Relaxed structures from a DFT study of the L12 Al3Sc(111) / 8.1 B atoms per nm² / L12 Al3Sc(111) junction

They can include metastable forms and reference structures, such as a clean host or a free molecule. Learned potentials proposed many of the starting structures, and made any amorphous part.

The stack (Al96B7Sc32), relaxed in r2SCAN under constraints:
135
Lattice="10.0101 0 0 -5.005 8.669 0 0 0 37" pbc="T T F"
Al 1.668 0 6.5
Sc 6.673 0 6.5
Al -0.834 1.445 6.5
Al 4.171 1.445 6.5
Sc 1.668 2.89 6.5
Al 6.673 2.89 6.5
Al -0.834 4.335 6.5
Al 4.171 4.335 6.5
Sc -3.337 5.779 6.5
Al 1.668 5.779 6.5
Al -0.834 7.224 6.5
Al 4.171 7.224 6.5
Sc 3.337 0 8.859
Al 8.342 0 8.859
Al 0.834 1.445 8.859
Al 5.839 1.445 8.859
Sc -1.668 2.89 8.859
Al 3.337 2.89 8.859
Al 0.834 4.335 8.859
Al 5.839 4.335 8.859
Al -1.668 5.779 8.859
Sc 3.337 5.779 8.859
Al -4.171 7.224 8.859
Al 0.834 7.224 8.859
Al 2.507 1.435 11.226
Al 7.489 1.443 11.205
Al -0.006 2.889 11.199
Al -2.501 4.333 11.204
Al 2.511 4.348 11.229
Sc 0.015 5.767 11.235
Al 5.007 5.793 11.237
Al -2.481 7.228 11.227
Al 2.512 7.217 11.234
Al -0.013 8.658 11.228
Sc 0.008 0.002 11.28
Sc 4.986 2.892 11.27
Al 9.123 1.452 13.544
Sc 6.667 0.03 13.556
Sc 1.637 2.871 13.555
Al 6.629 2.904 13.592
Al -0.817 4.35 13.556
Al 4.152 4.433 13.622
Sc -3.292 5.764 13.561
Al -0.808 7.227 13.617
Al 4.137 1.387 13.685
Al 1.715 5.793 13.651
Al 4.165 7.207 13.698
Al -3.266 8.624 13.699
B 2.605 1.233 15.251
Al 0.599 1.282 15.874
Al 5.728 1.491 15.941
Sc 8.328 2.898 15.856
Al 3.364 3.065 15.889
Al 0.859 4.281 15.937
Al 5.886 4.42 15.927
Al -1.541 5.849 15.907
Al 0.819 7.311 15.93
Al 3.178 8.662 15.942
Al -4.044 7.143 15.974
Sc 3.339 5.808 16.613
Al 2.533 1.257 17.716
B 2.23 3.755 17.778
B 5.623 5.756 17.84
B 2.167 7.729 17.851
Al 5.003 0.055 18.143
Al 0.071 2.752 18.111
Al -2.411 4.392 18.144
Al -2.407 7.185 18.141
Al 7.434 1.46 18.16
Sc 4.852 3.24 18.301
Sc 0.42 5.737 18.298
Sc 4.779 8.268 18.299
B 2.835 4.826 18.942
B 4.375 5.751 18.957
B 2.807 6.63 18.963
Sc 1.759 2.9 20.369
Sc 6.595 5.742 20.429
Sc 1.736 8.543 20.432
Al -0.797 1.398 20.512
Al 4.204 1.405 20.515
Al 6.694 2.855 20.534
Al -0.798 4.288 20.529
Al -0.81 7.168 20.531
Al -3.311 8.629 20.488
Al 4.164 4.322 20.768
Al 1.721 5.717 20.768
Al 4.16 7.142 20.774
Al 0.858 1.398 22.869
Al 5.856 1.405 22.873
Al 3.333 2.825 22.937
Sc 8.364 2.843 22.901
Al 0.852 4.255 22.939
Al 5.886 4.303 22.947
Al -1.643 5.733 22.882
Al -4.126 7.175 22.938
Al 0.848 7.203 22.946
Sc -1.649 8.624 22.892
Al 3.335 8.641 22.946
Sc 3.354 5.732 23.07
Al 2.52 1.396 25.291
Al 7.525 1.404 25.296
Al 0.02 2.838 25.293
Sc 5.025 2.847 25.28
Al -2.478 4.292 25.295
Al 2.513 4.27 25.335
Sc 0.023 5.732 25.282
Al 5.043 5.735 25.337
Al -2.479 7.179 25.292
Al 2.512 7.196 25.336
Al 0.016 8.629 25.293
Sc 5.024 8.623 25.281
Al 4.19 1.4 27.674
Al 9.195 1.4 27.674
Sc 1.688 2.845 27.674
Al 6.693 2.845 27.674
Al -0.815 4.29 27.674
Al 4.19 4.29 27.674
Al 1.688 5.735 27.674
Sc 6.693 5.735 27.674
Al -0.815 7.18 27.674
Al 4.19 7.18 27.674
Al -3.317 8.624 27.674
Sc 1.688 8.624 27.674
Al 0.853 1.4 30.033
Al 5.858 1.4 30.033
Al 3.356 2.845 30.033
Sc 8.361 2.845 30.033
Al 0.853 4.29 30.033
Al 5.858 4.29 30.033
Al -1.649 5.735 30.033
Sc 3.356 5.735 30.033
Al 0.853 7.18 30.033
Al 5.858 7.18 30.033
Sc -1.649 8.624 30.033
Al 3.356 8.624 30.033

The stack (Al87B7Sc29), relaxed in r2SCAN under constraints:
123
Lattice="10.0101 0 0 -5.005 8.669 0 0 0 37" pbc="T T F"
Al 1.668 0 6.5
Sc 6.673 0 6.5
Al -0.834 1.445 6.5
Al 4.171 1.445 6.5
Sc 1.668 2.89 6.5
Al 6.673 2.89 6.5
Al -0.834 4.335 6.5
Al 4.171 4.335 6.5
Sc -3.337 5.779 6.5
Al 1.668 5.779 6.5
Al -0.834 7.224 6.5
Al 4.171 7.224 6.5
Sc 3.337 0 8.859
Al 8.342 0 8.859
Al 0.834 1.445 8.859
Al 5.839 1.445 8.859
Sc -1.668 2.89 8.859
Al 3.337 2.89 8.859
Al 0.834 4.335 8.859
Al 5.839 4.335 8.859
Al -1.668 5.779 8.859
Sc 3.337 5.779 8.859
Al -4.171 7.224 8.859
Al 0.834 7.224 8.859
Al 4.99 0.018 11.225
Al 7.544 1.454 11.23
Sc 5.033 2.884 11.231
Al -2.486 4.333 11.213
Sc -0.017 5.809 11.213
Al 4.984 5.751 11.219
Al 2.493 7.197 11.214
Al -2.511 7.262 11.241
Sc 4.988 8.63 11.241
Al 2.485 1.475 11.293
Al 0.044 2.89 11.269
Al 2.478 4.288 11.298
Sc 6.656 5.752 13.544
Sc 1.69 8.658 13.544
Al -0.803 1.406 13.563
Al 4.19 1.464 13.64
Al 6.75 2.868 13.58
Al 4.206 4.206 13.623
Al -0.817 4.392 13.572
Al 1.571 5.77 13.588
Al 4.124 7.108 13.618
Al -0.888 7.308 13.585
Al -3.368 8.658 13.611
Sc 1.657 2.882 14.203
B 0.482 4.884 15.438
B 3.934 2.814 15.557
Al -1.67 5.821 15.833
Al 0.743 7.21 15.849
Al 5.859 1.406 15.859
Sc -1.346 2.84 15.933
Al 5.87 4.188 15.896
Al 5.77 7.041 15.931
Al 3.314 8.468 15.93
Sc 3.11 5.324 15.979
Sc 3.04 0.371 16.153
B 1.056 3.752 16.505
B 1.055 1.993 16.574
B 2.587 2.859 16.59
Al 0.111 5.414 17.809
B 2.115 1.867 17.991
Sc 4.673 2.589 18.127
Sc 0.256 0.006 18.177
Al 7.514 1.256 18.214
Al 7.55 4.153 18.241
Al 5.008 5.567 18.244
Al -2.383 6.966 18.293
Al 2.482 7.006 18.258
Al 0.006 8.353 18.292
Al -0.001 2.783 18.383
Al 2.412 4.189 18.416
B 2.884 0.614 18.744
Sc 1.797 2.475 20.528
Al 6.706 2.608 20.544
Al -0.713 6.836 20.549
Al 4.255 1.049 20.594
Al 9.254 1.164 20.596
Al 4.221 4.03 20.603
Al -0.745 4.094 20.603
Al 1.688 5.501 20.626
Sc 6.704 5.475 20.63
Al 4.247 6.968 20.557
Al -3.185 8.304 20.603
Sc 1.764 8.407 20.63
Al 0.922 1.126 22.968
Al 5.915 1.13 22.977
Al 3.415 2.566 22.968
Sc 8.411 2.565 22.955
Al 0.927 3.999 22.958
Al 5.91 4.008 22.969
Al -1.585 5.452 22.969
Sc 3.436 5.472 22.961
Al 0.924 6.903 22.972
Al 5.924 6.912 22.98
Sc -1.578 8.338 22.976
Al 3.428 8.36 22.974
Al 2.587 1.123 25.342
Al 7.592 1.123 25.342
Al 0.084 2.568 25.342
Sc 5.089 2.568 25.342
Al 2.587 4.013 25.342
Al 7.592 4.013 25.342
Sc 0.084 5.458 25.342
Al 5.089 5.458 25.342
Al -2.418 6.903 25.342
Al 2.587 6.903 25.342
Al 0.084 8.347 25.342
Sc 5.089 8.347 25.342
Al 4.255 1.123 27.702
Al 9.26 1.123 27.702
Sc 1.753 2.568 27.702
Al 6.758 2.568 27.702
Al -0.75 4.013 27.702
Al 4.255 4.013 27.702
Al 1.753 5.458 27.702
Sc 6.758 5.458 27.702
Al -0.75 6.903 27.702
Al 4.255 6.903 27.702
Al -3.252 8.347 27.702
Sc 1.753 8.347 27.702

The stack (Al96B7Sc32), relaxed in r2SCAN under constraints:
135
Lattice="10.0101 0 0 -5.005 8.669 0 0 0 37" pbc="T T F"
Al 1.668 0 6.5
Sc 6.673 0 6.5
Al -0.834 1.445 6.5
Al 4.171 1.445 6.5
Sc 1.668 2.89 6.5
Al 6.673 2.89 6.5
Al -0.834 4.335 6.5
Al 4.171 4.335 6.5
Sc -3.337 5.779 6.5
Al 1.668 5.779 6.5
Al -0.834 7.224 6.5
Al 4.171 7.224 6.5
Sc 3.337 0 8.859
Al 8.342 0 8.859
Al 0.834 1.445 8.859
Al 5.839 1.445 8.859
Sc -1.668 2.89 8.859
Al 3.337 2.89 8.859
Al 0.834 4.335 8.859
Al 5.839 4.335 8.859
Al -1.668 5.779 8.859
Sc 3.337 5.779 8.859
Al -4.171 7.224 8.859
Al 0.834 7.224 8.859
Al 4.999 0.002 11.225
Al 2.501 1.444 11.231
Al 7.509 1.449 11.201
Al -0.002 2.891 11.212
Al -2.501 4.339 11.208
Al 2.51 4.338 11.239
Al 4.99 5.778 11.243
Al -2.504 7.224 11.227
Al 2.51 7.214 11.224
Sc 5.003 8.665 11.246
Sc 4.999 2.892 11.261
Sc 0.008 5.784 11.252
Sc 6.696 0.031 13.526
Al 9.181 1.433 13.573
Sc 1.634 2.879 13.571
Al 6.66 2.897 13.569
Al -0.821 4.363 13.58
Sc -3.321 5.754 13.566
Al 1.733 5.776 13.635
Al 4.164 7.177 13.649
Al 4.127 1.403 13.69
Al 4.132 4.354 13.689
Al -0.844 7.285 13.666
Al -3.293 8.649 13.663
Al 8.263 0.016 15.913
Al 0.779 1.321 15.929
Al 5.813 1.51 15.938
Sc 8.316 2.924 15.864
Al -1.599 5.883 15.93
Al -4.116 7.198 15.948
Al 0.924 7.26 15.856
Al 3.204 2.754 15.984
Al 0.862 4.265 15.964
Al 5.869 4.441 15.968
Sc 3.314 5.747 16.611
Al -1.256 8.641 16.573
B 0.662 8.594 17.695
B 2.144 7.778 17.822
B 2.113 3.808 17.876
B 5.573 5.824 17.88
Al 7.353 1.488 18.127
Al 2.294 1.434 18.212
Al -0.047 2.858 18.157
Al -2.507 4.409 18.185
Al -2.592 7.183 18.248
Sc 4.719 3.31 18.339
Sc 0.36 5.926 18.282
Sc 4.677 8.331 18.313
B 2.747 4.902 18.98
B 4.288 5.815 18.983
B 2.742 6.69 18.968
Sc 1.561 8.605 20.34
Al 9.054 1.466 20.543
Al 6.55 2.897 20.539
Sc 1.609 3.011 20.466
Al -0.93 4.374 20.537
Sc 6.465 5.79 20.486
Al 1.532 0.027 20.577
Al 4.053 1.476 20.553
Al -0.956 7.235 20.579
Al 4.04 4.403 20.809
Al 1.595 5.815 20.785
Al 4.032 7.227 20.8
Sc 3.217 0.026 22.936
Al 0.711 1.473 22.912
Al 5.727 1.465 22.899
Sc 8.226 2.919 22.927
Al -1.771 5.809 22.903
Al 8.195 0.049 22.956
Al 3.209 2.894 22.967
Al 0.717 4.337 22.973
Al 5.752 4.367 22.981
Al 5.745 7.242 22.984
Al 0.717 7.285 22.966
Sc 3.221 5.808 23.097
Al 4.887 0.032 25.323
Sc 9.89 0.027 25.312
Al 2.383 1.47 25.324
Al 7.386 1.473 25.32
Al -0.12 2.911 25.325
Sc 4.89 2.918 25.313
Al 7.396 4.36 25.329
Sc -0.113 5.805 25.311
Al -2.614 7.251 25.327
Al 2.378 4.346 25.368
Al 4.905 5.807 25.368
Al 2.374 7.272 25.361
Al 1.552 0.027 27.705
Sc 6.557 0.027 27.705
Al 4.054 1.472 27.705
Al 9.059 1.472 27.705
Sc 1.552 2.917 27.705
Al 6.557 2.917 27.705
Al -0.951 4.362 27.705
Al 4.054 4.362 27.705
Al 1.552 5.807 27.705
Sc 6.557 5.807 27.705
Al -0.951 7.251 27.705
Al 4.054 7.251 27.705
Sc 3.22 0.027 30.064
Al 8.225 0.027 30.064
Al 0.717 1.472 30.064
Al 5.722 1.472 30.064
Al 3.22 2.917 30.064
Sc 8.225 2.917 30.064
Al 0.717 4.362 30.064
Al 5.722 4.362 30.064
Al -1.785 5.807 30.064
Sc 3.22 5.807 30.064
Al 0.717 7.251 30.064
Al 5.722 7.251 30.064

The stack (Al96B7Sc32), relaxed in r2SCAN under constraints:
135
Lattice="10.0101 0 0 -5.005 8.669 0 0 0 37" pbc="T T F"
Al 1.668 0 6.5
Sc 6.673 0 6.5
Al -0.834 1.445 6.5
Al 4.171 1.445 6.5
Sc 1.668 2.89 6.5
Al 6.673 2.89 6.5
Al -0.834 4.335 6.5
Al 4.171 4.335 6.5
Sc -3.337 5.779 6.5
Al 1.668 5.779 6.5
Al -0.834 7.224 6.5
Al 4.171 7.224 6.5
Sc 3.337 0 8.859
Al 8.342 0 8.859
Al 0.834 1.445 8.859
Al 5.839 1.445 8.859
Sc -1.668 2.89 8.859
Al 3.337 2.89 8.859
Al 0.834 4.335 8.859
Al 5.839 4.335 8.859
Al -1.668 5.779 8.859
Sc 3.337 5.779 8.859
Al -4.171 7.224 8.859
Al 0.834 7.224 8.859
Al 5.002 0.003 11.233
Al 2.499 1.44 11.211
Al 7.496 1.442 11.22
Al -0.004 2.878 11.202
Al 7.509 4.325 11.203
Al 2.514 4.361 11.245
Al 4.989 5.786 11.241
Al -2.509 7.23 11.215
Sc 4.988 8.656 11.246
Sc 4.993 2.897 11.269
Sc 0.01 5.774 11.255
Al 2.499 7.223 11.256
Sc 1.669 2.888 13.53
Sc -3.304 5.759 13.547
Sc 6.633 0.046 13.608
Al 9.179 1.406 13.581
Al 6.666 2.899 13.58
Al -0.811 4.299 13.55
Al -0.839 7.21 13.563
Al -3.287 8.662 13.596
Al 4.123 1.456 13.661
Al 4.156 4.418 13.684
Al 1.701 5.804 13.718
Al 4.134 7.218 13.752
Al 0.801 1.422 15.854
Sc -1.626 2.881 15.881
Al 3.345 2.937 15.937
Al -1.419 5.72 15.865
Al -3.983 7.168 15.939
Al -1.07 8.4 15.924
Al 8.18 0.003 16.026
Al 5.8 1.65 15.999
Al 0.969 4.223 15.955
Al 5.961 4.47 15.96
Sc 3.425 5.87 16.65
B 2.066 0.099 16.869
B 2.311 3.826 17.863
B 5.731 5.786 17.87
B 2.352 7.878 17.978
Al 5.268 0.119 18.191
Al 7.598 1.532 18.248
Al 0.099 2.911 18.212
Al -2.333 4.441 18.166
Al -2.261 7.203 18.153
Al 2.628 1.538 18.251
Sc 4.927 3.365 18.339
Sc 0.553 5.886 18.267
Sc 4.97 8.341 18.317
B 2.932 4.929 19.003
B 4.493 5.827 19.005
B 2.951 6.725 19.022
Sc 1.831 3.034 20.499
Al -0.701 4.417 20.548
Sc -3.292 5.832 20.47
Sc 1.887 8.648 20.529
Al 1.803 0.054 20.618
Al -0.677 1.494 20.578
Al 4.317 1.493 20.561
Al 6.802 2.947 20.585
Al -0.695 7.3 20.551
Al 4.278 4.419 20.826
Al 1.819 5.837 20.808
Al 4.304 7.239 20.827
Al 0.978 1.499 22.945
Al 5.986 1.506 22.945
Al -1.526 5.841 22.935
Sc 3.487 0.058 22.968
Al 8.473 0.074 23.013
Al 3.457 2.929 23.007
Sc -1.524 2.952 22.957
Al 0.966 4.368 23.002
Al 6.007 4.404 23.008
Al -4 7.269 23.006
Al 0.972 7.309 23.008
Sc 3.472 5.835 23.124
Sc 0.143 0.056 25.346
Sc 5.146 2.947 25.343
Sc 0.143 5.836 25.342
Al 5.145 0.062 25.362
Al 2.641 1.499 25.36
Al 7.649 1.506 25.357
Al 0.137 2.943 25.359
Al -2.358 4.395 25.356
Al 2.634 4.375 25.397
Al 5.164 5.835 25.398
Al -2.358 7.277 25.356
Al 2.636 7.297 25.398
Al 1.81 0.058 27.737
Sc 6.815 0.058 27.737
Al -0.692 1.503 27.737
Al 4.313 1.503 27.737
Sc 1.81 2.947 27.737
Al 6.815 2.947 27.737
Al -0.692 4.392 27.737
Al 4.313 4.392 27.737
Sc -3.195 5.837 27.737
Al 1.81 5.837 27.737
Al -0.692 7.282 27.737
Al 4.313 7.282 27.737
Sc 3.478 0.058 30.097
Al 8.483 0.058 30.097
Al 0.976 1.503 30.097
Al 5.981 1.503 30.097
Sc -1.527 2.947 30.097
Al 3.478 2.947 30.097
Al 0.976 4.392 30.097
Al 5.981 4.392 30.097
Al -1.527 5.837 30.097
Sc 3.478 5.837 30.097
Al -4.029 7.282 30.097
Al 0.976 7.282 30.097

The stack (Al96B7Sc32), relaxed in r2SCAN under constraints:
135
Lattice="10.0101 0 0 -5.005 8.669 0 0 0 37" pbc="T T F"
Al 1.668 0 6.5
Sc 6.673 0 6.5
Al -0.834 1.445 6.5
Al 4.171 1.445 6.5
Sc 1.668 2.89 6.5
Al 6.673 2.89 6.5
Al -0.834 4.335 6.5
Al 4.171 4.335 6.5
Sc -3.337 5.779 6.5
Al 1.668 5.779 6.5
Al -0.834 7.224 6.5
Al 4.171 7.224 6.5
Sc 3.337 0 8.859
Al 8.342 0 8.859
Al 0.834 1.445 8.859
Al 5.839 1.445 8.859
Sc -1.668 2.89 8.859
Al 3.337 2.89 8.859
Al 0.834 4.335 8.859
Al 5.839 4.335 8.859
Al -1.668 5.779 8.859
Sc 3.337 5.779 8.859
Al -4.171 7.224 8.859
Al 0.834 7.224 8.859
Al 5.017 0.002 11.222
Al 2.507 1.443 11.213
Al 7.5 1.437 11.242
Al -0.004 2.882 11.207
Sc 5.001 2.897 11.241
Al 7.507 4.33 11.204
Sc 0.011 5.775 11.238
Al 4.99 5.785 11.243
Al -2.493 7.234 11.218
Al 2.514 4.357 11.256
Al 2.503 7.223 11.26
Sc 5.001 8.659 11.256
Al -0.819 4.328 13.542
Al -0.826 7.221 13.539
Al 9.148 1.422 13.586
Al 4.17 1.469 13.57
Sc 1.652 2.85 13.565
Al 6.659 2.906 13.573
Sc -3.3 5.791 13.564
Al -3.332 8.661 13.587
Sc 6.617 0.002 13.699
Al 4.15 4.381 13.654
Al 1.71 5.765 13.668
Al 4.122 7.188 13.699
Sc 3.49 0.002 15.891
Al 0.826 1.394 15.938
Sc -1.652 2.957 15.873
Al 0.89 4.263 15.93
Al -1.527 5.816 15.889
Al 8.219 0.101 15.986
Al 5.816 1.634 15.969
Al 3.266 2.934 15.951
Al 5.904 4.507 15.962
Al -4.093 7.211 15.951
B 1.078 8.021 16.466
Sc 3.3 5.919 16.58
B 2.206 3.936 17.783
B 2.162 7.924 17.832
B 5.63 5.894 17.85
Al 5.006 0.267 18.239
Al 2.436 1.496 18.186
Al 7.459 1.611 18.213
Al 0.035 2.903 18.185
Al -2.42 4.484 18.18
Sc 0.425 6.019 18.183
Al -2.432 7.254 18.166
Sc 4.806 3.399 18.322
Sc 4.795 8.407 18.296
B 2.815 5.038 18.922
B 2.794 6.817 18.947
B 4.364 5.917 18.962
Al 1.834 3.306 20.116
Sc 6.705 0.067 20.481
Al 1.65 0.165 20.547
Al -0.737 4.414 20.53
Sc 6.572 5.901 20.452
Al -0.834 7.33 20.529
Al -0.778 1.59 20.551
Al 4.052 1.64 20.584
Al 6.662 3.025 20.557
Al 4.118 4.518 20.802
Al 1.691 5.905 20.766
Al 4.134 7.322 20.779
Al 0.85 1.606 22.83
Sc 3.341 0.094 22.934
Al 5.811 1.574 22.911
Sc -1.701 3.013 22.934
Al 3.267 3.005 22.932
Al 0.846 4.4 22.908
Al -1.663 5.887 22.889
Al 8.314 0.156 22.965
Al 5.853 4.481 22.967
Al -4.145 7.344 22.96
Al 0.827 7.375 22.962
Sc 3.333 5.931 23.094
Sc -0.009 0.124 25.298
Al 4.994 0.135 25.319
Al 2.494 1.565 25.308
Al 7.498 1.573 25.318
Al -0.014 3.013 25.307
Sc 5.002 3.022 25.305
Al -2.503 4.465 25.317
Sc -0.006 5.911 25.297
Al -2.509 7.35 25.315
Al 2.489 4.452 25.354
Al 5.014 5.907 25.359
Al 2.483 7.372 25.357
Al 1.66 0.128 27.693
Sc 6.665 0.128 27.693
Al -0.843 1.573 27.693
Al 4.162 1.573 27.693
Sc 1.66 3.018 27.693
Al 6.665 3.018 27.693
Al -0.843 4.463 27.693
Al 4.162 4.463 27.693
Sc -3.345 5.908 27.693
Al 1.66 5.908 27.693
Al -0.843 7.353 27.693
Al 4.162 7.353 27.693
Sc 3.328 0.128 30.053
Al 8.333 0.128 30.053
Al 0.826 1.573 30.053
Al 5.831 1.573 30.053
Sc -1.677 3.018 30.053
Al 3.328 3.018 30.053
Al 0.826 4.463 30.053
Al 5.831 4.463 30.053
Al -1.677 5.908 30.053
Sc 3.328 5.908 30.053
Al -4.18 7.353 30.053
Al 0.826 7.353 30.053

One of the parted halves (Al45BSc14), relaxed in r2SCAN with the first 24 atoms held:
60
Lattice="10.0101 0 0 -5.005 8.669 0 0 0 37" pbc="T T F"
Al 1.668 0 6.5
Sc 6.673 0 6.5
Al -0.834 1.445 6.5
Al 4.171 1.445 6.5
Sc 1.668 2.89 6.5
Al 6.673 2.89 6.5
Al -0.834 4.335 6.5
Al 4.171 4.335 6.5
Sc -3.337 5.779 6.5
Al 1.668 5.779 6.5
Al -0.834 7.224 6.5
Al 4.171 7.224 6.5
Sc 3.337 0 8.859
Al 8.342 0 8.859
Al 0.834 1.445 8.859
Al 5.839 1.445 8.859
Sc -1.668 2.89 8.859
Al 3.337 2.89 8.859
Al 0.834 4.335 8.859
Al 5.839 4.335 8.859
Al -1.668 5.779 8.859
Sc 3.337 5.779 8.859
Al -4.171 7.224 8.859
Al 0.834 7.224 8.859
Al 2.503 1.432 11.222
Al 7.505 1.458 11.213
Al -0.021 2.895 11.216
Sc 5 2.882 11.233
Al 2.515 4.339 11.212
Al -2.512 4.352 11.244
Al 5.026 5.78 11.242
Al 2.518 7.21 11.217
Al -0.012 8.662 11.223
Sc -0.003 0.005 11.251
Sc 0.006 5.78 11.253
Al -2.509 7.214 11.264
Sc 1.633 2.913 13.484
Sc 1.705 8.651 13.487
Al -0.834 1.466 13.645
Al 6.638 2.841 13.609
Al 4.146 4.281 13.608
Al -0.825 4.394 13.649
Al 1.684 5.792 13.647
Al 4.215 7.263 13.648
Al 1.702 0.029 13.718
Al 4.15 1.412 13.67
Sc 6.65 5.741 13.715
Al -0.827 7.267 13.72
Al 5.833 1.28 15.909
Al 3.194 2.804 15.907
Al 0.74 1.53 15.988
Sc 8.234 3.057 15.981
Sc 3.536 5.774 15.98
Al 0.948 7.185 15.992
Al 8.365 0.045 16.069
Al 5.541 3.823 16.073
Al 0.856 4.38 16.07
Al -1.442 5.955 16.064
Al -4.136 7.514 16.06
B 6.544 5.567 16.41

One of the parted halves (Al35Sc12), relaxed in r2SCAN with the first 24 atoms held:
47
Lattice="10.0101 0 0 -5.005 8.669 0 0 0 37" pbc="T T F"
Al 1.668 0 6.5
Sc 6.673 0 6.5
Al -0.834 1.445 6.5
Al 4.171 1.445 6.5
Sc 1.668 2.89 6.5
Al 6.673 2.89 6.5
Al -0.834 4.335 6.5
Al 4.171 4.335 6.5
Sc -3.337 5.779 6.5
Al 1.668 5.779 6.5
Al -0.834 7.224 6.5
Al 4.171 7.224 6.5
Sc 3.337 0 8.859
Al 8.342 0 8.859
Al 0.834 1.445 8.859
Al 5.839 1.445 8.859
Sc -1.668 2.89 8.859
Al 3.337 2.89 8.859
Al 0.834 4.335 8.859
Al 5.839 4.335 8.859
Al -1.668 5.779 8.859
Sc 3.337 5.779 8.859
Al -4.171 7.224 8.859
Al 0.834 7.224 8.859
Sc 0.011 0.007 11.196
Al 7.536 1.458 11.239
Sc -0.012 5.773 11.193
Al 2.509 7.212 11.232
Al -0.024 8.651 11.237
Al 2.524 1.437 11.255
Al -0.027 2.888 11.274
Sc 5.003 2.896 11.29
Al 7.505 4.315 11.258
Al 2.512 4.367 11.265
Al 4.971 5.787 11.264
Al -2.488 7.245 11.278
Sc 1.684 8.636 13.544
Al 4.142 1.244 13.601
Al 6.856 2.812 13.604
Sc 1.732 2.882 13.577
Sc 6.644 5.717 13.58
Al 4.155 7.226 13.645
Al -0.793 1.428 13.711
Al -0.802 4.3 13.721
Al 1.66 5.792 13.651
Al -0.844 7.179 13.708
Al -3.328 8.622 13.718

One of the parted halves (Al61B7Sc20), relaxed in r2SCAN with the first 24 atoms held:
88
Lattice="10.0101 0 0 -5.005 8.669 0 0 0 37" pbc="T T F"
Al 4.167 1.426 27.73
Al 9.172 1.426 27.73
Sc 1.664 2.871 27.73
Al 6.669 2.871 27.73
Al -0.838 4.316 27.73
Al 4.167 4.316 27.73
Al 1.664 5.76 27.73
Sc 6.669 5.76 27.73
Al -0.838 7.205 27.73
Al 4.167 7.205 27.73
Al -3.341 8.65 27.73
Sc 1.664 8.65 27.73
Al 0.83 1.426 30.089
Al 5.835 1.426 30.089
Al 3.333 2.871 30.089
Sc 8.338 2.871 30.089
Al 0.83 4.316 30.089
Al 5.835 4.316 30.089
Al -1.672 5.76 30.089
Sc 3.333 5.76 30.089
Al 0.83 7.205 30.089
Al 5.835 7.205 30.089
Sc -1.672 8.65 30.089
Al 3.333 8.65 30.089
Al 3.69 0.121 15.753
Al 0.559 1.364 15.774
Sc 8.312 2.891 15.793
Al 3.363 3.042 15.834
Al -1.359 5.73 15.8
Al 5.763 1.68 15.865
Al 0.942 4.158 15.873
Al 5.879 4.498 15.884
Al 5.674 7.088 15.902
Al 0.883 7.302 15.935
Al 3.15 8.629 15.875
Sc 3.305 5.802 16.737
B -3.175 8.664 16.686
B 2.165 3.697 17.89
B 5.66 5.735 17.918
B 2.133 7.816 17.945
Al -2.442 7.141 18.05
Al 2.475 1.44 18.125
Al -0.013 2.834 18.15
Al -2.449 4.406 18.114
Al 5.058 0.077 18.175
Al 7.435 1.459 18.151
Sc 4.794 8.267 18.338
Sc 4.803 3.311 18.357
Sc 0.433 5.75 18.36
B 2.8 4.847 18.997
B 4.359 5.756 19.007
B 2.793 6.659 19.01
Al 4.173 1.419 20.548
Sc 1.697 2.946 20.466
Sc 6.569 5.768 20.453
Al -0.851 7.224 20.535
Sc 1.726 8.573 20.493
Al 9.183 1.424 20.555
Al 6.668 2.874 20.565
Al -0.852 4.333 20.556
Al -3.328 8.654 20.557
Al 4.138 4.345 20.828
Al 1.694 5.758 20.826
Al 4.147 7.173 20.822
Al 0.833 1.423 22.925
Al 5.838 1.428 22.932
Al -1.676 5.763 22.925
Sc -1.669 8.65 22.949
Al 3.309 2.853 23.004
Sc 8.339 2.871 22.956
Al 0.824 4.287 23.001
Al 5.86 4.325 23.001
Al -4.147 7.194 22.998
Al 0.825 7.232 23.003
Al 3.315 8.667 23.004
Sc 3.331 5.761 23.123
Al 2.496 1.424 25.349
Al 7.501 1.427 25.349
Al -0.005 2.866 25.349
Sc 5.002 2.87 25.341
Al 7.505 4.319 25.348
Sc -0.003 5.76 25.339
Al -2.504 7.202 25.347
Sc 5.002 8.65 25.338
Al 2.489 4.297 25.39
Al 5.021 5.76 25.391
Al 2.488 7.223 25.391
Al -0.007 8.653 25.351

One of the parted halves (Al45BSc14), relaxed in r2SCAN with the first 24 atoms held:
60
Lattice="10.0101 0 0 -5.005 8.669 0 0 0 37" pbc="T T F"
Al 1.668 0 6.5
Sc 6.673 0 6.5
Al -0.834 1.445 6.5
Al 4.171 1.445 6.5
Sc 1.668 2.89 6.5
Al 6.673 2.89 6.5
Al -0.834 4.335 6.5
Al 4.171 4.335 6.5
Sc -3.337 5.779 6.5
Al 1.668 5.779 6.5
Al -0.834 7.224 6.5
Al 4.171 7.224 6.5
Sc 3.337 0 8.859
Al 8.342 0 8.859
Al 0.834 1.445 8.859
Al 5.839 1.445 8.859
Sc -1.668 2.89 8.859
Al 3.337 2.89 8.859
Al 0.834 4.335 8.859
Al 5.839 4.335 8.859
Al -1.668 5.779 8.859
Sc 3.337 5.779 8.859
Al -4.171 7.224 8.859
Al 0.834 7.224 8.859
Al 4.993 0.006 11.223
Al 7.523 1.458 11.218
Al 0.021 2.889 11.242
Al -2.489 4.329 11.213
Al 2.493 4.316 11.244
Sc -0.005 5.787 11.233
Al 4.984 5.773 11.215
Al -2.503 7.237 11.222
Al 2.501 7.211 11.213
Al 2.496 1.455 11.265
Sc 5.012 2.889 11.252
Sc 5.002 8.664 11.251
Sc 6.71 0.017 13.488
Sc 6.638 5.755 13.485
Al -0.79 1.406 13.647
Al 6.689 2.876 13.647
Al 4.181 4.275 13.648
Al -0.859 4.389 13.609
Al 1.632 5.827 13.609
Al 4.171 7.202 13.645
Al 4.179 1.403 13.72
Sc 1.645 2.929 13.717
Al -0.856 7.258 13.67
Al -3.304 8.639 13.718
Al -1.812 5.863 15.91
Al 0.829 7.389 15.911
Al 5.954 1.483 15.994
Sc -1.47 2.895 15.979
Sc 3.229 5.609 15.979
Al 5.746 7.139 15.988
Al 0.869 1.155 16.058
Al 3.565 2.712 16.064
Al 5.861 4.288 16.069
Al 0.535 4.847 16.077
Al 3.362 8.623 16.07
B 1.541 3.102 16.408
